Relaxed structures: YSeCl

In YSeCl, every Y atom was replaced by La or Lu. Each began in the structure of YSeCl, and the atoms and the lattice relaxed within its symmetry.

YSeCl (Pmmn), relaxed in r2SCAN+D3(BJ) (VASP):
{"group": "Pmmn", "origin": 2, "cell": {"a": 4.041, "b": 5.607, "c": 7.551}, "sites": [["Cl", "2b", 0.25, 0.75, 0.3859], ["Se", "2b", 0.25, 0.75, 0.888], ["Y", "2a", 0.25, 0.25, 0.843]]}

YSeCl (Pmmn), relaxed in LDA (GPAW):
{"group": "Pmmn", "origin": 2, "cell": {"a": 3.96, "b": 5.518, "c": 7.339}, "sites": [["Cl", "2b", 0.25, 0.75, 0.3903], ["Se", "2b", 0.25, 0.75, 0.8839], ["Y", "2a", 0.25, 0.25, 0.8423]]}

YSeCl (Pmmn), relaxed in vdW-DF-C09 (SIESTA):
{"group": "Pmmn", "origin": 2, "cell": {"a": 3.993, "b": 5.586, "c": 7.414}, "sites": [["Cl", "2b", 0.25, 0.75, 0.3923], ["Se", "2b", 0.25, 0.75, 0.8834], ["Y", "2a", 0.25, 0.25, 0.8417]]}

LaSeCl (Pmmn), relaxed in rev-vdW-DF2 (VASP):
{"group": "Pmmn", "origin": 2, "cell": {"a": 4.723, "b": 5.238, "c": 7.09}, "sites": [["Cl", "2b", 0.25, 0.75, 0.4809], ["La", "2a", 0.25, 0.25, 0.7762], ["Se", "2b", 0.25, 0.75, 0.966]]}

LaSeCl (Pmmn), relaxed in vdW-DF-C09 (SIESTA):
{"group": "Pmmn", "origin": 2, "cell": {"a": 4.843, "b": 5.079, "c": 7.006}, "sites": [["Cl", "2b", 0.25, 0.75, 0.4943], ["La", "2a", 0.25, 0.25, 0.7701], ["Se", "2b", 0.25, 0.75, 0.9847]]}

LuSeCl (Pmmn), relaxed in rev-vdW-DF2 (VASP):
{"group": "Pmmn", "origin": 2, "cell": {"a": 3.916, "b": 5.529, "c": 7.519}, "sites": [["Cl", "2b", 0.25, 0.75, 0.3793], ["Lu", "2a", 0.25, 0.25, 0.8495], ["Se", "2b", 0.25, 0.75, 0.8819]]}

LuSeCl (Pmmn), relaxed in LDA (GPAW):
{"group": "Pmmn", "origin": 2, "cell": {"a": 3.84, "b": 5.427, "c": 7.316}, "sites": [["Cl", "2b", 0.25, 0.75, 0.382], ["Lu", "2a", 0.25, 0.25, 0.8495], ["Se", "2b", 0.25, 0.75, 0.8785]]}

LuSeCl (Pmmn), relaxed in HSE06+D3 (VASP):
{"group": "Pmmn", "origin": 2, "cell": {"a": 3.953, "b": 5.538, "c": 7.685}, "sites": [["Cl", "2b", 0.25, 0.75, 0.3721], ["Lu", "2a", 0.25, 0.25, 0.8503], ["Se", "2b", 0.25, 0.75, 0.8884]]}

LuSeCl (Pmmn), relaxed in vdW-DF-C09 (SIESTA):
{"group": "Pmmn", "origin": 2, "cell": {"a": 3.878, "b": 5.503, "c": 7.38}, "sites": [["Cl", "2b", 0.25, 0.75, 0.3846], ["Lu", "2a", 0.25, 0.25, 0.8491], ["Se", "2b", 0.25, 0.75, 0.8776]]}

LaSeCl (Pmmn), held on the lattice of YSeCl, relaxed in r2SCAN+D3(BJ) (VASP):
{"group": "Pmmn", "origin": 2, "cell": {"a": 4.041, "b": 5.607, "c": 7.552}, "sites": [["Cl", "2b", 0.25, 0.75, 0.4519], ["La", "2a", 0.25, 0.25, 0.8037], ["Se", "2b", 0.25, 0.75, 0.9118]]}

LaSeCl (Pmmn), held on the lattice of YSeCl, relaxed in rev-vdW-DF2 (VASP):
{"group": "Pmmn", "origin": 2, "cell": {"a": 4.027, "b": 5.617, "c": 7.547}, "sites": [["Cl", "2b", 0.25, 0.75, 0.453], ["La", "2a", 0.25, 0.25, 0.8036], ["Se", "2b", 0.25, 0.75, 0.9101]]}

LaSeCl (Pmmn), held on the lattice of YSeCl, relaxed in HSE06+D3 (VASP):
{"group": "Pmmn", "origin": 2, "cell": {"a": 4.045, "b": 5.607, "c": 7.734}, "sites": [["Cl", "2b", 0.25, 0.75, 0.4345], ["La", "2a", 0.25, 0.25, 0.8119], ["Se", "2b", 0.25, 0.75, 0.9094]]}

LaSeCl (Pmmn), held on the lattice of YSeCl, relaxed in vdW-DF-C09 (SIESTA):
{"group": "Pmmn", "origin": 2, "cell": {"a": 3.993, "b": 5.586, "c": 7.414}, "sites": [["Cl", "2b", 0.25, 0.75, 0.4717], ["La", "2a", 0.25, 0.25, 0.7942], ["Se", "2b", 0.25, 0.75, 0.916]]}
